Relaxed structures from a DFT study of La on Zr's site in HfZrO4 (P21)

They can include metastable forms and reference structures, such as a clean host or a free molecule. Learned potentials proposed many of the starting structures, and made any amorphous part.

A periodic cell (Hf16LaO64Zr15, charge -1), relaxed in r2SCAN:
96
Lattice="-0.0046 0 10.5321 10.0993 0 5.2652 -0.0023 10.1551 5.266" pbc="T T T"
O 2.184 0.43 1.858
La 1.258 2.515 2.558
O 3.136 3.348 3.391
O 5.234 1.291 3.893
O 0.191 6.364 3.86
O 0.049 1.171 3.991
O 0.066 3.886 4.183
O 2.779 0.831 4.501
O 7.88 0.737 4.553
O 2.864 5.822 4.573
Hf 3.929 2.587 5.112
Hf 1.141 0.014 5.441
Hf 6.221 0.015 5.439
Hf 1.173 5.099 5.451
O 2.187 3.276 5.924
O 2.142 8.24 5.906
O 7.232 3.246 5.967
O 9.835 1.187 6.418
O 4.841 1.27 6.476
O 4.852 6.354 6.471
O 4.875 3.826 6.658
O 2.147 0.699 7.167
O 7.18 0.686 7.198
O 2.145 5.764 7.208
O 7.21 5.788 7.207
Zr 6.238 2.545 7.733
Zr 1.19 2.552 7.739
Zr 1.183 7.629 7.73
Zr 6.231 7.627 7.733
Zr 3.854 0.022 8.064
Zr 3.868 5.098 8.063
Zr 8.923 5.082 8.068
Zr 3.882 10.147 8.084
O 2.942 3.23 8.541
O 7.94 3.228 8.603
O 2.908 8.304 8.604
O 7.93 8.327 8.607
O 0.181 1.273 9.129
O 5.216 1.28 9.126
O 0.176 6.345 9.122
O 5.234 6.362 9.131
O 0.231 3.809 9.306
O 5.264 3.831 9.321
O 0.203 8.855 9.326
O 5.243 8.899 9.334
O 7.811 0.747 9.828
O 2.828 0.755 9.813
O 2.849 5.845 9.816
O 7.886 5.841 9.831
Hf 3.893 2.561 10.338
Hf 8.887 2.53 10.403
Hf 3.866 7.62 10.358
Hf 8.92 7.612 10.36
Hf 6.184 0.009 10.707
Hf 1.162 5.095 10.688
Hf 6.22 5.099 10.705
O 2.274 3.385 11.109
O 7.243 3.305 11.249
O 2.193 8.367 11.219
O 7.245 8.364 11.23
O 4.824 1.293 11.749
O 9.886 6.337 11.733
O 4.867 6.377 11.724
O 9.877 1.284 11.778
O 4.897 3.842 11.928
O 4.854 8.899 11.928
O 9.894 8.85 11.931
O 9.929 3.806 11.971
O 7.178 0.71 12.456
O 2.158 5.787 12.46
O 7.204 5.798 12.466
Zr 6.225 2.569 13.019
Zr 1.172 7.635 12.99
Zr 6.223 7.647 12.991
Zr 8.895 0.029 13.339
Zr 3.902 5.131 13.336
Zr 8.921 5.077 13.326
Zr 8.885 10.136 13.332
O 7.972 3.226 13.866
O 2.891 8.327 13.863
O 7.933 8.31 13.882
O 5.253 6.383 14.411
O 5.381 3.843 14.601
O 0.17 8.883 14.575
O 5.232 8.907 14.589
O 7.919 5.808 15.115
Hf 8.941 2.553 15.634
Hf 3.867 7.615 15.625
Hf 8.925 7.618 15.634
Hf 1.15 10.117 15.945
Hf 6.245 5.093 15.981
O 7.233 8.352 16.493
O 9.914 6.394 17.008
O 9.811 3.889 17.093
O 4.842 8.882 17.196
O 9.899 8.91 17.193

A periodic cell (Hf16LaO64Zr15, charge +1), relaxed in r2SCAN:
96
Lattice="-0.0046 0 10.5321 10.0993 0 5.2652 -0.0023 10.1551 5.266" pbc="T T T"
O 2.156 0.405 1.875
La 1.06 2.409 2.648
O 5.225 1.287 3.909
O 0.205 6.367 3.865
O 0.058 3.889 4.233
O 2.729 0.94 4.444
O 7.886 0.747 4.549
O 2.863 5.772 4.495
Hf 3.949 2.471 5.247
Hf 1.136 0.003 5.463
Hf 1.182 5.125 5.46
O 7.183 3.225 5.926
O 2.222 3.304 5.858
O 2.139 8.218 5.901
O 9.821 1.185 6.417
O 4.869 1.242 6.505
O 4.845 6.319 6.464
O 4.866 3.784 6.717
O 2.206 0.764 7.138
O 7.181 0.662 7.195
O 7.186 5.748 7.184
O 2.166 5.772 7.21
Zr 6.296 2.536 7.745
Zr 1.18 7.638 7.734
Zr 6.232 7.603 7.739
Zr 1.186 2.552 7.767
Zr 3.869 5.099 8.088
Zr 8.92 5.091 8.079
Zr 3.872 10.144 8.072
O 8.014 3.19 8.571
O 2.896 8.318 8.623
O 7.919 8.332 8.614
O 2.89 3.276 8.713
O 0.178 1.283 9.131
O 5.225 1.265 9.123
O 5.225 6.356 9.144
O 0.172 6.335 9.151
O 10.093 1.091 9.323
O 5.341 3.815 9.299
O 0.204 8.823 9.336
O 5.23 8.894 9.334
O 0.261 3.789 9.372
O 2.828 0.791 9.826
O 7.776 0.76 9.832
O 2.84 5.834 9.844
O 7.914 5.852 9.804
Hf 4.041 2.523 10.293
Hf 8.882 2.514 10.45
Hf 3.85 7.636 10.358
Hf 8.936 7.617 10.365
Hf 6.26 5.13 10.693
Hf 1.099 5.178 10.702
Hf 6.242 10.142 10.689
O 2.205 8.414 11.241
O 7.252 8.361 11.233
O 7.297 3.336 11.262
O 2.507 3.418 11.474
O 4.878 6.412 11.729
O 4.842 1.286 11.753
O 9.898 1.289 11.812
O 9.887 6.345 11.752
O 5.044 3.908 11.877
O 4.856 8.906 11.932
O 9.89 8.852 11.932
O 9.961 3.811 12.026
O 7.227 5.84 12.449
O 2.155 5.863 12.415
O 7.188 0.746 12.458
O 3.052 3.347 12.889
Zr 6.218 2.567 13.015
Zr 1.161 7.654 13.009
Zr 6.227 7.666 12.995
Zr 3.934 5.243 13.226
Zr 8.889 0.026 13.347
Zr 8.902 5.093 13.335
Zr 8.848 10.086 13.344
Zr 3.847 10.141 13.352
O 7.899 3.287 13.91
O 2.889 8.324 13.877
O 7.926 8.301 13.906
O 5.29 6.366 14.408
O 5.005 3.81 14.574
O 0.168 8.892 14.576
O 5.223 8.889 14.607
O 7.9 5.797 15.13
Hf 8.933 2.553 15.637
Hf 3.863 7.581 15.635
Hf 8.906 7.618 15.645
Hf 6.203 5.054 15.964
Hf 1.158 10.111 15.95
Hf 6.194 10.129 15.994
O 7.233 8.358 16.519
O 9.891 6.41 17.026
O 9.839 3.894 17.095
O 4.831 8.859 17.209
O 9.898 8.919 17.193

A periodic cell (Hf16LaO64Zr15, atomic moments summing to 0.9 μB), relaxed in r2SCAN:
96
Lattice="-0.0046 0 10.5321 10.0993 0 5.2652 -0.0023 10.1551 5.266" pbc="T T T"
O 2.174 0.421 1.861
La 1.262 2.512 2.553
O 5.239 1.287 3.898
O 0.189 6.366 3.86
O 0.049 1.179 3.981
O 0.073 3.885 4.172
O 2.777 0.835 4.501
O 7.883 0.742 4.556
O 2.862 5.816 4.561
Hf 3.929 2.572 5.126
Hf 1.138 0.014 5.437
Hf 6.211 0.01 5.441
Hf 1.165 5.111 5.446
O 2.188 3.28 5.918
O 2.141 8.239 5.902
O 7.223 3.257 5.957
O 9.841 1.2 6.412
O 4.84 1.268 6.479
O 4.846 6.354 6.472
O 4.868 3.823 6.662
O 2.144 0.704 7.163
O 7.18 0.69 7.195
O 2.141 5.767 7.202
O 7.206 5.789 7.199
Zr 6.232 2.547 7.737
Zr 1.17 2.552 7.73
Zr 1.176 7.634 7.729
Zr 6.229 7.629 7.733
Zr 3.848 0.018 8.06
Zr 3.867 5.109 8.061
Zr 8.922 5.085 8.064
Zr 3.88 10.147 8.081
O 2.929 3.232 8.544
O 7.939 3.228 8.592
O 2.903 8.302 8.604
O 7.929 8.331 8.605
O 0.176 1.277 9.124
O 5.214 1.281 9.126
O 0.172 6.349 9.121
O 5.233 6.364 9.132
O 0.226 3.813 9.295
O 5.261 3.832 9.314
O 0.198 8.859 9.323
O 5.238 8.899 9.329
O 2.827 0.755 9.811
O 7.809 0.75 9.83
O 2.847 5.843 9.814
O 7.883 5.84 9.825
Hf 3.907 2.559 10.335
Hf 8.888 2.538 10.396
Hf 3.865 7.621 10.356
Hf 8.916 7.615 10.356
Hf 6.178 0.003 10.706
Hf 1.153 5.105 10.675
Hf 6.217 5.103 10.7
O 2.26 3.373 11.089
O 7.234 3.303 11.24
O 2.19 8.366 11.221
O 7.24 8.366 11.226
O 4.82 1.291 11.749
O 9.881 6.344 11.734
O 4.859 6.378 11.728
O 9.874 1.287 11.77
O 4.884 3.845 11.92
O 4.851 8.9 11.925
O 9.887 8.86 11.922
O 9.919 3.811 11.959
O 7.178 0.71 12.458
O 2.151 5.769 12.457
O 7.198 5.801 12.459
Zr 6.217 2.567 13.009
Zr 1.164 7.635 12.989
Zr 6.223 7.65 12.989
Zr 8.9 0.024 13.331
Zr 8.912 5.084 13.32
Zr 3.904 5.153 13.324
Zr 8.882 10.136 13.329
O 7.958 3.23 13.862
O 3.159 3.322 13.902
O 2.888 8.319 13.86
O 7.931 8.313 13.878
O 5.252 6.384 14.41
O 5.36 3.837 14.599
O 0.171 8.885 14.568
O 5.227 8.906 14.585
O 7.913 5.809 15.11
Hf 8.942 2.564 15.621
Hf 3.87 7.614 15.624
Hf 8.918 7.619 15.631
Hf 1.153 10.116 15.937
Hf 6.238 5.101 15.981
O 7.227 8.354 16.491
O 9.91 6.395 17.006
O 9.807 3.885 17.085
O 4.837 8.881 17.193
O 9.897 8.911 17.187

A periodic cell (Hf32LaO128Zr31, charge -1), relaxed in r2SCAN:
192
Lattice="10.1016 -10.1551 -0.0009 -10.1016 -10.1551 0.0009 -10.097 0 -10.5312" pbc="T T T"
Hf -13.965 -15.244 -10.362
Hf -8.927 -15.214 -10.374
Hf -19.033 -10.2 -10.378
Hf -13.983 -10.149 -10.353
Hf -8.925 -10.146 -10.361
Hf -3.877 -10.144 -10.368
Hf -13.97 -5.067 -10.356
Hf -8.916 -5.074 -10.359
O -7.811 -16.918 -9.954
O -2.879 -6.914 -9.851
O -7.94 -1.918 -9.888
O -12.946 -11.95 -9.83
O -7.893 -11.943 -9.835
O -2.846 -11.949 -9.837
O -12.931 -6.867 -9.826
O -7.896 -6.884 -9.838
O -0.255 -8.972 -9.387
O -10.281 -13.919 -9.324
O -5.228 -13.935 -9.343
O -15.355 -8.869 -9.317
O -10.296 -8.875 -9.327
O -5.255 -8.88 -9.337
O -10.296 -3.825 -9.332
O -5.237 -3.81 -9.335
O -10.388 -16.425 -9.243
O -5.184 -16.469 -9.13
O -0.193 -11.466 -9.131
O -15.332 -11.431 -9.13
O -10.277 -11.403 -9.128
O -5.233 -11.412 -9.133
O -10.268 -6.346 -9.127
O -5.233 -6.344 -9.129
O -7.911 -19.887 -8.667
O -12.992 -14.534 -8.607
O -7.935 -14.527 -8.603
O -2.886 -14.514 -8.603
O -2.916 -9.472 -8.603
O -13 -9.45 -8.603
O -7.945 -9.447 -8.61
O -7.943 -4.397 -8.599
Zr -13.96 -12.695 -8.066
Zr -8.915 -12.681 -8.065
Zr -3.867 -12.668 -8.073
Zr -13.96 -7.591 -8.052
Zr -8.911 -7.605 -8.063
Zr -3.866 -7.616 -8.066
Zr -8.907 -2.536 -8.069
La -8.835 -17.794 -7.976
Zr -11.279 -15.228 -7.732
Zr -6.19 -15.178 -7.722
Zr -16.311 -10.17 -7.716
Zr -1.206 -10.175 -7.734
Zr -11.282 -10.137 -7.733
Zr -6.236 -10.142 -7.736
Zr -11.275 -5.074 -7.738
Zr -6.225 -5.069 -7.735
O -12.259 -11.978 -7.193
O -7.201 -11.983 -7.189
O -2.156 -12.002 -7.184
O -12.219 -6.931 -7.202
O -7.197 -6.912 -7.194
O -2.158 -6.928 -7.201
O -7.18 -1.869 -7.191
O -6.955 -16.953 -7.129
O -9.914 -13.946 -6.671
O -4.845 -13.928 -6.653
O -9.912 -8.881 -6.67
O -4.894 -8.873 -6.673
O -9.91 -3.819 -6.674
O -4.868 -3.801 -6.67
O -14.955 -8.872 -6.641
O -4.71 -16.47 -6.451
O 0.21 -11.458 -6.468
O -14.951 -11.419 -6.46
O -9.906 -11.413 -6.468
O -4.858 -11.406 -6.467
O 0.054 -8.986 -6.541
O -9.89 -6.345 -6.469
O -4.849 -6.338 -6.467
O 0.067 -6.272 -6.341
O -7.249 -14.458 -5.955
O -2.173 -14.5 -5.96
O -12.294 -9.413 -5.961
O -7.257 -9.412 -5.966
O -2.279 -9.411 -5.975
O 2.791 -9.33 -6.024
O -7.24 -4.348 -5.958
O -2.221 -4.306 -5.976
Hf -6.162 -17.729 -5.42
Hf -11.274 -12.688 -5.443
Hf -6.223 -12.68 -5.427
Hf -1.166 -12.698 -5.433
Hf -11.264 -7.608 -5.436
Hf -6.222 -7.608 -5.437
Hf -1.21 -7.633 -5.4
Hf -6.224 -2.543 -5.432
Hf -8.925 -15.213 -5.075
Hf -3.846 -15.207 -5.08
Hf -8.93 -10.151 -5.096
Hf -3.901 -10.153 -5.088
Hf -13.971 -10.148 -5.091
Hf 1.151 -10.144 -5.092
Hf -8.925 -5.075 -5.101
Hf -3.88 -5.065 -5.099
O -7.905 -11.952 -4.566
O -2.853 -11.959 -4.566
O 2.206 -11.943 -4.573
O -7.905 -6.878 -4.581
O -2.863 -6.86 -4.556
O 2.204 -6.869 -4.588
O -2.845 -1.793 -4.566
O -2.82 -17.022 -4.543
O -5.242 -13.952 -4.058
O -0.186 -13.954 -4.068
O -10.294 -8.878 -4.07
O -5.256 -8.873 -4.058
O 4.866 -8.884 -4.057
O -5.242 -3.8 -4.066
O -0.199 -3.8 -4.066
O -0.213 -8.876 -4.017
O -5.212 -16.494 -3.86
O -0.172 -16.494 -3.872
O -10.286 -11.419 -3.866
O -5.24 -11.419 -3.854
O -0.183 -11.416 -3.861
O 4.872 -11.418 -3.865
O -5.233 -6.332 -3.872
O -0.171 -6.344 -3.81
O 2.163 -14.517 -3.352
O 2.162 -9.442 -3.362
O -2.888 -19.599 -3.349
O -7.945 -14.518 -3.328
O -2.875 -14.511 -3.327
O -7.947 -9.459 -3.347
O -2.899 -9.441 -3.337
O -2.891 -4.369 -3.342
Zr -3.848 -17.762 -2.788
Zr -8.922 -12.679 -2.797
Zr -3.865 -12.675 -2.793
Zr 1.189 -12.679 -2.803
Zr -8.908 -7.607 -2.801
Zr -3.874 -7.598 -2.797
Zr 1.188 -7.606 -2.793
Zr -3.863 -2.525 -2.799
Zr -6.228 -15.222 -2.47
Zr -1.166 -15.226 -2.466
Zr -11.287 -10.144 -2.467
Zr -6.241 -10.139 -2.458
Zr -1.188 -10.136 -2.455
Zr 3.87 -10.136 -2.475
Zr -6.233 -5.06 -2.473
Zr -1.183 -5.069 -2.46
O -7.163 -6.925 -1.984
O -2.147 -17.053 -1.913
O -7.206 -11.987 -1.928
O -2.157 -11.979 -1.92
O 2.893 -11.967 -1.934
O -2.158 -6.913 -1.919
O 2.904 -6.911 -1.935
O -2.159 -1.838 -1.922
O -4.861 -13.962 -1.405
O 0.178 -13.951 -1.408
O -9.926 -8.885 -1.417
O -4.857 -8.885 -1.402
O 0.188 -8.881 -1.391
O 5.228 -8.876 -1.407
O -4.861 -3.799 -1.406
O 0.189 -3.81 -1.403
O -4.851 -16.494 -1.205
O 0.232 -16.498 -1.241
O -9.918 -11.435 -1.215
O -4.855 -11.418 -1.197
O 0.198 -11.417 -1.2
O 5.246 -11.413 -1.205
O -4.84 -6.332 -1.207
O 0.199 -6.343 -1.184
O -2.193 -14.492 -0.691
O 2.842 -14.449 -0.731
O -7.264 -9.4 -0.713
O -2.201 -9.415 -0.688
O 2.847 -9.407 -0.709
O 7.877 -9.412 -0.727
O 2.872 -4.365 -0.702
O -2.192 -4.341 -0.694
Hf -1.156 -17.761 -0.165
Hf -6.22 -12.709 -0.174
Hf -1.171 -12.686 -0.167
Hf 3.875 -12.682 -0.183
Hf -6.202 -7.602 -0.189
Hf -1.168 -7.611 -0.165
Hf 3.881 -7.609 -0.173
Hf -1.173 -2.547 -0.165

A periodic cell (Hf32LaO128Zr31, charge +1), relaxed in r2SCAN:
192
Lattice="10.1016 -10.1551 -0.0009 -10.1016 -10.1551 0.0009 -10.097 0 -10.5312" pbc="T T T"
Hf -13.968 -15.242 -10.354
Hf -8.994 -15.114 -10.359
Hf -19.01 -10.207 -10.377
Hf -13.947 -10.177 -10.352
Hf -8.924 -10.135 -10.362
Hf -3.875 -10.138 -10.375
Hf -8.906 -5.069 -10.351
Hf -13.908 -5.045 -10.384
O -7.931 -1.922 -9.885
O -12.951 -11.954 -9.821
O -7.902 -11.923 -9.839
O -2.826 -11.933 -9.834
O -12.871 -6.867 -9.836
O -7.884 -6.884 -9.837
O -2.862 -6.904 -9.842
O -7.564 -16.894 -9.593
O -0.26 -8.972 -9.379
O -10.308 -13.891 -9.319
O -5.212 -13.899 -9.349
O -15.32 -8.873 -9.32
O -10.287 -8.867 -9.326
O -5.252 -8.87 -9.343
O -10.282 -3.818 -9.327
O -5.233 -3.807 -9.331
O -10.332 -16.411 -9.234
O -5.019 -16.402 -9.193
O -0.185 -11.464 -9.127
O -15.329 -11.43 -9.128
O -10.285 -11.388 -9.137
O -5.233 -11.399 -9.14
O -10.254 -6.341 -9.108
O -5.229 -6.342 -9.12
O -7.922 -19.889 -8.658
O -13 -14.536 -8.6
O -2.861 -14.478 -8.628
O -7.939 -14.449 -8.648
O -2.931 -9.485 -8.6
O -12.991 -9.438 -8.601
O -7.944 -9.444 -8.608
O -7.931 -4.393 -8.592
O -7.02 -16.962 -8.192
Zr -13.964 -12.697 -8.051
Zr -8.923 -12.645 -8.06
Zr -3.853 -12.643 -8.086
Zr -13.95 -7.597 -8.076
Zr -8.905 -7.603 -8.056
Zr -3.871 -7.617 -8.057
Zr -8.902 -2.536 -8.06
La -9.019 -17.894 -7.876
Zr -6.15 -15.06 -7.849
Zr -11.302 -15.226 -7.718
Zr -16.311 -10.178 -7.728
Zr -1.254 -10.227 -7.729
Zr -11.273 -10.131 -7.734
Zr -6.237 -10.137 -7.738
Zr -11.273 -5.065 -7.737
Zr -6.226 -5.073 -7.726
O -12.259 -11.97 -7.189
O -7.188 -11.995 -7.2
O -2.155 -12.017 -7.168
O -2.134 -6.954 -7.211
O -12.3 -6.878 -7.16
O -7.208 -6.899 -7.165
O -7.183 -1.847 -7.169
O -9.917 -13.946 -6.679
O -4.804 -13.942 -6.671
O -9.919 -8.873 -6.665
O -4.909 -8.873 -6.671
O -9.914 -3.834 -6.666
O -4.874 -3.8 -6.658
O -14.959 -8.871 -6.627
O -5.086 -16.496 -6.493
O 0.214 -11.493 -6.46
O -14.951 -11.418 -6.454
O -9.899 -11.406 -6.47
O -4.863 -11.417 -6.468
O -0.008 -9.062 -6.479
O -4.839 -6.34 -6.457
O -9.909 -6.356 -6.448
O 0.033 -6.273 -6.316
O 2.746 -9.232 -6.089
O -7.247 -14.505 -6.049
O -2.191 -14.518 -5.951
O -12.283 -9.414 -5.961
O -7.264 -9.409 -5.96
O -2.325 -9.399 -5.977
O -2.23 -4.302 -5.975
O -7.247 -4.341 -5.945
Hf -11.268 -12.686 -5.444
Hf -6.227 -12.703 -5.444
Hf -1.169 -12.724 -5.422
Hf -11.265 -7.615 -5.422
Hf -6.22 -7.611 -5.429
Hf -1.244 -7.647 -5.369
Hf -6.219 -2.546 -5.422
Hf -6.135 -17.846 -5.302
Hf -3.882 -15.253 -5.111
Hf -8.924 -15.189 -5.099
Hf -13.933 -10.176 -5.092
Hf -3.919 -10.167 -5.083
Hf 1.142 -10.169 -5.077
Hf -8.929 -10.145 -5.09
Hf -8.922 -5.086 -5.091
Hf -3.893 -5.048 -5.087
O 2.224 -6.851 -4.748
O -2.878 -17.055 -4.584
O -7.901 -11.964 -4.581
O -2.849 -11.961 -4.563
O 2.222 -11.925 -4.554
O -2.87 -6.837 -4.556
O -2.838 -1.8 -4.562
O -7.889 -6.873 -4.521
O -5.243 -13.987 -4.088
O -10.285 -8.869 -4.056
O -0.2 -3.795 -4.066
O -0.183 -13.959 -4.05
O -5.256 -8.883 -4.048
O -0.201 -8.878 -4
O 4.891 -8.914 -4.03
O -5.245 -3.799 -4.048
O -10.279 -11.415 -3.866
O -5.25 -11.447 -3.856
O -0.175 -11.415 -3.862
O 4.884 -11.422 -3.857
O -5.252 -6.342 -3.857
O -5.202 -16.528 -3.832
O -0.183 -16.497 -3.846
O -0.129 -6.344 -3.808
O -7.922 -14.52 -3.363
O -2.891 -14.546 -3.362
O 2.213 -9.399 -3.413
O -2.872 -19.598 -3.348
O 2.162 -14.513 -3.335
O -7.939 -9.455 -3.329
O -2.886 -9.434 -3.349
O -2.885 -4.371 -3.334
Zr -3.819 -17.77 -2.755
Zr -8.917 -12.68 -2.805
Zr -3.863 -12.694 -2.808
Zr 1.191 -12.679 -2.801
Zr -8.908 -7.606 -2.776
Zr -3.839 -7.591 -2.819
Zr 1.192 -7.606 -2.796
Zr -3.851 -2.53 -2.789
Zr -6.221 -15.224 -2.469
Zr -1.181 -15.212 -2.464
Zr -6.237 -10.162 -2.46
Zr 3.875 -10.151 -2.455
Zr -11.275 -10.144 -2.457
Zr -1.184 -10.132 -2.456
Zr -6.234 -5.054 -2.451
Zr -1.153 -5.065 -2.47
O 2.915 -6.917 -1.971
O -2.117 -17.045 -1.921
O -7.207 -11.982 -1.924
O -2.162 -11.985 -1.927
O 2.891 -11.966 -1.927
O -2.12 -6.923 -1.941
O -2.153 -1.827 -1.915
O -7.212 -6.883 -1.799
O -4.857 -13.965 -1.412
O 0.181 -13.941 -1.383
O -9.917 -8.879 -1.402
O -4.821 -8.892 -1.403
O 0.218 -8.876 -1.406
O 5.232 -8.883 -1.408
O -4.862 -3.801 -1.394
O 0.222 -3.803 -1.407
O -4.771 -6.335 -1.25
O -4.841 -16.502 -1.194
O 0.272 -16.496 -1.186
O -9.907 -11.429 -1.216
O -4.85 -11.422 -1.199
O 0.198 -11.41 -1.207
O 5.248 -11.418 -1.202
O 0.224 -6.336 -1.183
O -2.195 -14.486 -0.697
O 2.838 -14.455 -0.704
O -7.237 -9.371 -0.699
O -2.174 -9.432 -0.688
O 2.852 -9.408 -0.716
O 7.874 -9.387 -0.73
O 2.882 -4.376 -0.708
O -2.139 -4.332 -0.712
Hf -1.155 -17.759 -0.158
Hf -6.215 -12.716 -0.174
Hf -1.187 -12.658 -0.175
Hf 3.861 -12.662 -0.182
Hf -6.042 -7.641 -0.239
Hf -1.134 -7.606 -0.171
Hf 3.883 -7.609 -0.174
Hf -1.147 -2.541 -0.166

A periodic cell (Hf16LaO64Zr15, charge +1), relaxed in r2SCAN:
96
Lattice="-0.0046 0 10.5321 10.0993 0 5.2652 -0.0023 10.1551 5.266" pbc="T T T"
O 2.334 0.822 1.67
La 1.145 2.676 2.752
Zr 4.008 0.011 2.856
O 3.154 3.339 3.386
O 5.284 1.288 3.896
O 0.166 6.382 3.859
O 0.052 1.191 4.035
O 2.78 0.836 4.436
O 7.932 0.736 4.571
O 2.825 5.842 4.574
Hf 3.933 2.586 5.111
Hf 1.147 0.023 5.448
Hf 6.269 0.007 5.445
Hf 1.152 5.141 5.5
O 2.207 3.311 5.973
O 7.251 3.284 5.963
O 2.184 8.371 5.96
O 9.832 1.242 6.484
O 4.863 1.263 6.453
O 4.824 6.358 6.474
O 4.843 3.816 6.656
O 2.179 0.738 7.131
O 7.18 0.697 7.194
O 2.134 5.806 7.236
O 7.169 5.775 7.215
Zr 1.184 2.576 7.734
Zr 6.271 2.566 7.688
Zr 6.234 7.609 7.747
Zr 1.179 7.674 7.715
Zr 8.898 0.02 8.052
Zr 3.849 5.087 8.078
Zr 8.869 5.111 8.095
O 7.984 3.207 8.584
O 2.879 8.421 8.605
O 7.942 8.353 8.595
O 2.856 3.24 8.792
O 0.219 1.301 9.144
O 5.271 1.265 9.106
O 0.136 6.401 9.125
O 5.169 6.362 9.128
O 5.308 3.822 9.259
O 0.206 8.893 9.295
O 5.258 8.903 9.319
O 0.255 3.839 9.36
O 10.068 3.958 9.565
O 2.959 0.479 9.714
O 7.834 0.734 9.841
O 2.799 5.836 9.839
O 7.83 5.89 9.819
Hf 4.059 2.41 10.253
Hf 8.922 7.648 10.347
Hf 3.848 7.623 10.351
Hf 8.841 2.519 10.454
Hf 1.142 0.043 10.607
Hf 1.002 5.273 10.64
Hf 6.172 5.111 10.693
O 7.193 3.328 11.244
O 2.172 8.341 11.218
O 7.262 8.364 11.24
O 2.265 2.05 11.335
O 4.829 6.366 11.729
O 9.865 6.384 11.744
O 4.902 1.248 11.757
O 9.897 1.317 11.803
O 4.774 3.805 11.841
O 4.874 8.862 11.88
O 9.939 8.922 11.9
O 9.925 3.833 12.031
O 7.222 0.754 12.449
O 2.085 5.611 12.421
O 7.16 5.765 12.466
Zr 6.225 2.599 13.007
Zr 1.156 7.634 13.003
Zr 6.219 7.63 12.997
Zr 8.903 0.052 13.332
Zr 3.875 5.143 13.347
Zr 8.875 5.097 13.331
Zr 3.87 10.113 13.253
O 2.935 8.196 13.787
O 7.983 3.229 13.869
O 7.933 8.333 13.859
O 5.242 6.375 14.423
O 5.377 3.848 14.58
O 0.214 8.908 14.551
O 5.257 8.887 14.569
O 7.905 5.838 15.119
Hf 3.859 7.643 15.62
Hf 8.898 7.688 15.606
Hf 8.953 2.57 15.659
Hf 6.218 5.118 15.968
Hf 6.224 10.111 15.974
O 7.226 8.346 16.509
O 9.85 6.466 17.014
O 9.879 3.953 17.08
O 4.863 8.877 17.214
O 9.906 8.949 17.176

A periodic cell (Hf16LaO64Zr15, charge +1), relaxed in HSE06:
96
Lattice="-0.0046 0 10.5321 10.0993 0 5.2652 -0.0023 10.1551 5.266" pbc="T T T"
O 2.188 0.434 1.859
La 1.064 2.404 2.649
O 5.222 1.284 3.894
O 0.2 6.362 3.851
O 0.049 3.882 4.223
O 2.732 0.941 4.426
O 7.894 0.747 4.538
Hf 3.952 2.468 5.247
Hf 1.182 5.118 5.464
O 7.175 3.22 5.94
O 2.213 3.296 5.854
O 2.132 8.216 5.917
O 9.834 1.181 6.426
O 4.879 1.237 6.506
O 4.856 6.317 6.468
O 4.869 3.781 6.726
O 2.22 0.779 7.138
O 7.201 0.683 7.195
O 2.187 5.787 7.205
O 7.203 5.768 7.183
Zr 6.295 2.53 7.746
Zr 1.177 7.627 7.737
Zr 6.231 7.599 7.745
Zr 1.185 2.545 7.769
Zr 3.869 5.093 8.088
Zr 8.913 5.087 8.08
Zr 3.871 10.137 8.073
O 7.984 3.216 8.575
O 2.874 8.339 8.627
O 7.899 8.349 8.618
O 2.878 3.29 8.696
O 0.177 1.281 9.119
O 5.219 1.261 9.109
O 0.172 6.326 9.14
O 5.221 6.35 9.13
O 10.088 1.085 9.313
O 5.321 3.81 9.299
O 0.191 8.817 9.332
O 5.22 8.89 9.336
O 0.249 3.787 9.367
O 2.833 0.792 9.808
O 7.781 0.753 9.82
O 2.842 5.833 9.829
O 7.919 5.849 9.794
Hf 4.03 2.512 10.286
Hf 8.877 2.506 10.45
Hf 3.843 7.629 10.356
Hf 8.934 7.611 10.365
Hf 6.266 5.117 10.698
Hf 1.099 5.179 10.702
Hf 6.249 10.136 10.691
Hf 1.137 10.153 10.732
O 7.252 8.363 11.25
O 7.29 3.325 11.273
O 2.201 8.414 11.253
O 2.51 3.427 11.487
O 4.885 6.406 11.738
O 4.857 1.29 11.759
O 9.907 1.288 11.818
O 9.898 6.34 11.76
O 5.056 3.906 11.904
O 9.97 3.807 12.039
O 9.899 8.845 11.953
O 4.863 8.896 11.952
O 2.177 5.897 12.408
O 7.211 0.761 12.457
O 7.245 5.852 12.451
O 3.019 3.382 12.84
Zr 6.22 2.559 13.017
Zr 1.162 7.65 13.009
Zr 6.23 7.659 12.996
Zr 3.942 5.243 13.222
Zr 8.893 0.022 13.347
Zr 8.905 5.083 13.334
Zr 3.846 10.135 13.349
Zr 8.848 10.079 13.344
O 7.886 3.304 13.912
O 7.904 8.325 13.91
O 2.864 8.352 13.887
O 5.283 6.366 14.392
O 5 3.811 14.573
O 0.155 8.889 14.575
O 5.209 8.888 14.605
O 2.863 5.767 15.01
O 7.906 5.797 15.118
Hf 8.93 2.547 15.638
Hf 3.858 7.577 15.636
Hf 8.898 7.614 15.647
Hf 6.207 5.048 15.965
Hf 1.166 10.105 15.953
Hf 6.2 10.123 15.998
O 7.224 8.351 16.531
O 9.901 6.41 17.031
O 9.842 3.894 17.111
O 4.836 8.857 17.228
O 9.902 8.919 17.209
